Relaxed crystal structures

Li2CaSnS4 (I-42m), relaxed in PBEsol:
{"group": "I-42m", "cell": {"a": 6.539, "c": 7.69}, "sites": [["Li", "4d", 0, 0.5, 0.25], ["Ca", "2a", 0, 0, 0], ["Sn", "2b", 0, 0, 0.5], ["S", "8i", 0.2146, 0.2146, 0.3257]]}

Na2CdSnS4 (I-42m), relaxed in r2SCAN:
{"group": "I-42m", "cell": {"a": 5.712, "c": 13.118}, "sites": [["Na", "4d", 0, 0.5, 0.25], ["Cd", "2a", 0, 0, 0], ["Sn", "2b", 0, 0, 0.5], ["S", "8i", 0.2379, 0.2379, 0.3894]]}

Li2CaSnSe4 (I-42m), relaxed in r2SCAN:
{"group": "I-42m", "cell": {"a": 6.834, "c": 8.505}, "sites": [["Li", "4d", 0, 0.5, 0.25], ["Ca", "2a", 0, 0, 0], ["Sn", "2b", 0, 0, 0.5], ["Se", "8i", 0.2183, 0.2183, 0.3362]]}

Li2PbSnS4 (I-42m), relaxed in r2SCAN:
{"group": "I-42m", "cell": {"a": 6.625, "c": 8.136}, "sites": [["Li", "4d", 0, 0.5, 0.25], ["Pb", "2a", 0, 0, 0], ["Sn", "2b", 0, 0, 0.5], ["S", "8i", 0.2109, 0.2109, 0.3332]]}

Na2SrSnS4 (I-42m), relaxed in r2SCAN:
{"group": "I-42m", "cell": {"a": 7.302, "c": 7.638}, "sites": [["Na", "4d", 0, 0.5, 0.25], ["Sr", "2a", 0, 0, 0], ["Sn", "2b", 0, 0, 0.5], ["S", "8i", 0.1894, 0.1894, 0.3178]]}
